Relaxed structures: P212121 BaSiO3(001) on R-3c LaAlO3(0001)

2 cells of BaSiO3(001) on 2 of LaAlO3(0001), with [010] along [2-1-10]; the film is strained by +1.4% and −4.1% in the plane and +1.5% along its normal. The learned potential PET-MAD placed the film on the substrate, for up to three pairs of terminations. DFT then relaxed up to 6 Å on each side of the interface, with the rest of the substrate held and the rest of the film rigid, and the same atoms of each slab alone.

The interface (18 Al, 12 Ba, 18 La, 90 O and 12 Si atoms), relaxed in r2SCAN+rVV10:
150
Lattice="-2.6748 4.6329 0 -8.0244 -4.6329 0 0 0 51.84" pbc="T T F"
O -5.95 2.6 6.601
La -5.327 -2.929 6.862
O -6.594 -0.942 7.026
O -9.304 -0.268 7.165
Al -8.057 -1.295 8.043
Al -5.385 3.041 8.14
O -2.523 -0.035 8.938
O -6.782 -2.535 9
O -9.333 -2.216 9.025
La -10.658 -0.005 9.019
O -4.114 2.171 8.995
O -4.148 -2.184 9.062
La -5.385 -0.006 9.106
O -7.773 -0.012 9.274
Al -2.652 1.532 9.993
Al -5.378 -3.07 10.185
La -8.071 -1.582 11.235
O -5.556 -1.486 11.188
O -3.944 0.643 11.178
O -1.303 0.866 11.218
O -2.798 3.088 11.179
La -2.634 -1.514 11.277
O -9.307 0.681 11.263
O -6.605 1.007 11.291
Al -5.362 0.017 12.308
Al 0 0.002 12.299
O -7.874 -3.089 13.398
La -5.35 -3.089 13.398
O -9.437 -0.902 13.398
O -4.087 -0.902 13.398
O -6.762 -0.642 13.398
O -1.413 -0.642 13.398
O -5.199 1.544 13.398
La -2.675 1.544 13.398
Al -8.024 -1.544 14.486
Al -2.675 -1.544 14.486
O -6.612 -2.186 15.575
O -8.175 0 15.575
La -5.35 0 15.575
O -2.825 0 15.575
La 0 0 15.575
O -6.612 2.186 15.575
O -1.262 2.186 15.575
O -3.937 2.447 15.575
Al -5.35 -3.089 16.664
Al -2.675 1.544 16.664
O -6.762 -3.73 17.753
La -8.024 -1.544 17.753
O -5.199 -1.544 17.753
La -2.675 -1.544 17.753
O -6.762 0.642 17.753
O -1.413 0.642 17.753
O -4.087 0.902 17.753
O -2.524 3.089 17.753
Al -5.35 0 18.842
Al 0 0 18.842
O -8.175 -3.089 19.931
La -5.35 -3.089 19.931
O -6.612 -0.902 19.931
O -9.287 -0.642 19.931
O -3.937 -0.642 19.931
O -5.5 1.544 19.931
La -2.675 1.544 19.931
O -3.937 3.73 19.931
Al -8.025 -1.55 21.036
Al -5.338 3.066 21.027
O -4.09 2.06 22.028
La -7.976 -4.595 22.078
O -6.724 -2.387 22.128
O -4.105 -2.199 22.139
La -5.393 -0.029 22.07
O -1.376 2.368 22.08
O -2.459 -0.07 22.173
O -7.927 -0.004 22.154
Al -2.658 1.52 23.174
Al -5.4 -3.071 23.338
O -2.888 3.13 23.996
La -5.34 3.066 24.227
La -8.089 -1.499 24.33
O -3.915 0.644 24.277
O -9.429 0.685 24.276
O -6.632 0.875 24.327
O -5.501 -1.511 24.438
O -1.254 1.03 24.439
Al -5.334 0.067 25.214
Al -2.753 4.392 25.237
O -1.582 -0.871 26.149
O -9.512 -1.073 26.259
La -2.71 1.47 26.637
O -4.906 0.663 26.76
O -5.902 -1.913 28.467
O -1.568 0.49 28.529
Ba -5.757 2.52 28.592
Ba -9.504 0.247 28.685
O -3.088 2.52 29.015
O -7.077 0.397 29.495
Si -6.063 -0.833 29.612
Si -2.002 1.535 29.654
O -4.583 -0.119 29.962
O -8.726 -2.184 30.109
O -6.399 -1.559 31.102
O -2.466 0.851 31.079
Si -3.768 -0.158 31.408
Si -7.779 -2.413 31.467
O -7.34 -3.946 31.568
O -3.163 -1.626 31.594
Ba -7.283 0.892 32.292
Ba -3.272 3.2 32.357
O -4.538 0.498 32.643
O -8.491 -1.733 32.725
O -5.25 -2.94 34.733
O -1.237 -0.624 34.733
Ba -8.095 -2.698 35.077
Ba -4.083 -0.382 35.077
O -6.615 -0.49 35.718
O -2.602 1.826 35.718
Si -7.662 0.691 35.947
Si -3.65 3.008 35.947
O -9.111 -0.042 36.343
O -5.099 2.275 36.343
O -7.306 1.462 37.385
O -3.294 3.778 37.385
Si -9.959 0.033 37.779
Si -5.947 2.35 37.779
O -7.807 -3.11 38.008
O -3.795 -0.794 38.008
Ba -6.433 -0.969 38.644
Ba -2.421 1.347 38.644
O -9.203 -0.679 38.99
O -5.191 1.637 38.99
O -5.854 -1.79 41.043
O -1.842 0.526 41.043
Ba -9.625 0.266 41.413
Ba -5.613 2.583 41.413
O -7.1 0.39 42.142
O -3.088 2.706 42.142
Si -6.051 -0.814 42.287
Si -2.038 1.503 42.287
O -8.6 -2.408 42.628
O -4.588 -0.092 42.628
O -6.39 -1.607 43.714
O -2.378 0.709 43.714
Si -7.791 -2.462 44.109
Si -3.779 -0.146 44.109
O -7.281 -3.963 44.309
O -3.269 -1.646 44.309
Ba -7.268 0.828 44.921
Ba -3.256 3.145 44.921
O -8.573 -1.69 45.245
O -4.561 0.626 45.245

The strained slab of P212121 BaSiO3(001) alone (12 Ba, 36 O and 12 Si atoms), relaxed in r2SCAN+rVV10:
60
Lattice="-2.6748 4.6329 0 -8.0244 -4.6329 0 0 0 30.24" pbc="T T F"
O -5.78 -1.864 6.732
O -1.767 0.453 6.733
Ba -9.629 0.301 7.08
Ba -5.617 2.618 7.08
O -7.097 0.386 7.69
O -3.086 2.703 7.69
Si -6.052 -0.809 7.877
Si -2.041 1.508 7.877
O -8.619 -2.345 8.267
O -4.606 -0.029 8.267
O -6.405 -1.539 9.354
O -2.393 0.777 9.355
Si -7.762 -2.448 9.694
Si -3.75 -0.132 9.694
O -7.244 -3.958 9.835
O -3.231 -1.642 9.836
Ba -7.274 0.864 10.574
Ba -3.261 3.181 10.574
O -8.515 -1.783 10.933
O -4.503 0.534 10.933
O -5.242 -2.94 12.99
O -1.23 -0.624 12.99
Ba -8.088 -2.698 13.334
Ba -4.076 -0.382 13.334
O -6.607 -0.49 13.974
O -2.595 1.826 13.974
Si -7.655 0.691 14.204
Si -3.642 3.008 14.204
O -9.104 -0.042 14.599
O -5.092 2.275 14.599
O -7.299 1.462 15.641
O -3.287 3.778 15.641
Si -9.951 0.033 16.036
Si -5.939 2.349 16.036
O -7.8 -3.11 16.265
O -3.788 -0.794 16.265
Ba -6.426 -0.969 16.9
Ba -2.414 1.347 16.9
O -9.196 -0.679 17.247
O -5.184 1.637 17.247
O -5.847 -1.79 19.3
O -1.835 0.526 19.3
Ba -9.618 0.266 19.67
Ba -5.606 2.583 19.67
O -7.093 0.39 20.399
O -3.08 2.706 20.399
Si -6.043 -0.814 20.544
Si -2.031 1.503 20.544
O -8.593 -2.408 20.885
O -4.581 -0.092 20.885
O -6.383 -1.607 21.97
O -2.371 0.709 21.97
Si -7.784 -2.462 22.366
Si -3.772 -0.146 22.366
O -7.274 -3.963 22.566
O -3.262 -1.646 22.566
Ba -7.261 0.828 23.178
Ba -3.249 3.145 23.178
O -8.566 -1.69 23.502
O -4.554 0.626 23.502
